Relaxed surfaces of Li2W2O7 (P-1)

Miller indices refer to the conventional cell with roughly a = 5.0 Å, b = 7.0 Å, c = 8.3 Å, alpha = 69.7°, beta = 77.9°, gamma = 85.4°. A slab's termination, or an adsorbate's site, needn't be the most stable one. Unless it was free, the lattice is the bulk crystal's, which may come from another functional.

A (001) slab (8 Li, 28 O and 8 W atoms), relaxed in r2SCAN:
44
Lattice="5.0597 0 0 0.6337 7.0211 0 0 0 30.6032" pbc="T T F"
O 5.24 5.33 7.368
O 2.287 4.033 8.664
W 0.737 5.239 8.969
Li 1.066 1.667 9.051
O 1.541 6.804 9.246
O 4.935 3.14 9.345
O 4.235 5.448 9.966
W 3.336 3.498 10.108
O 2.693 1.853 10.224
Li 3.136 6.93 10.471
O 1.715 4.588 10.945
O 3.693 3.725 12.014
O 2.756 6.553 12.454
W 2.11 4.943 12.73
O 1.144 2.901 12.98
Li 2.088 1.231 13.375
O 0.523 5.298 13.511
O 3.909 1.629 13.905
W 4.665 3.22 13.891
O 3.078 4.384 14.276
Li 5.167 6.901 14.6
O 1.318 0.558 15.068
O 5.285 3.393 15.535
Li 2.07 4.072 16.003
O 4.159 6.588 16.328
W 1.939 0.731 16.712
O 2.694 2.323 16.698
O 1.654 5.674 17.092
Li 4.516 2.721 17.228
O 0.4 1.05 17.624
W 5.127 6.029 17.873
O 4.481 4.419 18.149
O 2.911 0.227 18.589
O 5.522 6.385 19.658
Li 4.101 4.042 20.132
O 3.91 2.098 20.379
W 3.267 0.453 20.495
O 3.002 5.524 20.638
O 1.668 0.811 21.258
O 0.636 4.168 21.357
Li 0.477 2.284 21.552
W 1.441 5.733 21.634
O 4.95 6.94 21.94
O 1.997 5.642 23.235

A (011) slab (8 Li, 28 O and 8 W atoms), relaxed in r2SCAN:
44
Lattice="5.0597 0 0 -1.1755 8.7694 0 0 0 26.0203" pbc="T T F"
O 1.557 0.323 7.383
O 3.751 1.891 7.991
Li 2.213 4.631 8.151
O 1.184 3.022 8.267
Li -0.25 6.554 8.41
O 4.089 4.688 8.471
W 2.141 1.395 8.58
O 1.544 6.203 8.98
W -0.423 3.304 9.461
O 3.834 7.593 9.647
O 2.53 0.063 9.929
O 0.534 1.442 10.012
O 3.105 2.766 10.249
W 2.301 6.961 10.397
O 0.373 4.094 10.827
W 0.921 0.064 11.268
O 2.921 5.595 11.317
Li 2.125 3.721 11.585
O 0.698 7.196 11.571
O 3.212 8.321 11.969
Li -0.278 5.493 12.104
O 1.553 1.053 12.537
O 2.157 3.878 13.483
Li 2.813 8.207 13.916
O -0.677 5.38 14.052
Li 1.585 1.21 14.435
O 1.837 6.504 14.449
O -0.386 8.106 14.703
W 2.789 4.867 14.752
O 3.337 0.837 15.193
W 0.234 6.739 15.624
O 0.605 2.166 15.771
O 3.176 3.489 16.009
O 1.18 4.868 16.091
O 3.761 6.108 16.374
W 4.134 1.627 16.559
O 0.991 7.498 17.041
W 1.569 3.536 17.441
O 4.681 0.243 17.549
Li 2.785 7.147 17.611
O 2.527 1.909 17.754
Li 1.497 0.301 17.869
O -0.041 3.04 18.029
O 2.154 4.608 18.637

A (010) slab (8 Li, 28 O and 8 W atoms), relaxed in r2SCAN:
44
Lattice="5.0597 0 0 -1.8092 8.1317 0 0 0 27.9917" pbc="T T F"
O 0.88 0.274 7.588
Li 4.524 1.548 7.934
O 0.604 6.271 8.539
O -0.315 3.338 8.767
O 3.234 0.725 9.037
W -0.081 7.812 8.994
Li 2.288 5.595 9.236
O 3.364 7.089 9.978
O 0.735 1.302 10.153
O 1.923 4.015 10.268
W 0.335 3.158 10.365
W 4.2 0.239 11.012
O 0.811 7.495 11.082
O 3.804 2.102 11.284
O -0.635 4.449 11.369
Li 0.37 5.977 12.267
O 1.305 2.741 12.361
W 2.838 3.715 12.367
O 3.019 8.065 12.595
O 2.222 5.319 12.754
O 3.604 3.18 13.859
Li 0.332 2.405 14.012
Li 3.01 6.753 13.98
O -0.261 5.978 14.133
O 1.121 3.839 15.238
O 0.323 1.093 15.397
W 0.504 5.443 15.625
O 2.037 6.417 15.631
Li 2.973 3.181 15.725
O 3.977 4.709 16.623
O -0.461 7.056 16.708
O 2.532 1.663 16.91
W 0.952 0.788 16.98
W 3.008 6 17.627
O 1.419 5.143 17.724
O 2.608 7.856 17.839
O -0.021 2.069 18.014
Li 1.055 3.563 18.756
O 1.918 0.301 18.955
W 3.424 1.346 18.997
O 3.657 5.82 19.224
O 2.738 2.887 19.453
Li -1.181 7.61 20.057
O 4.272 0.753 20.404
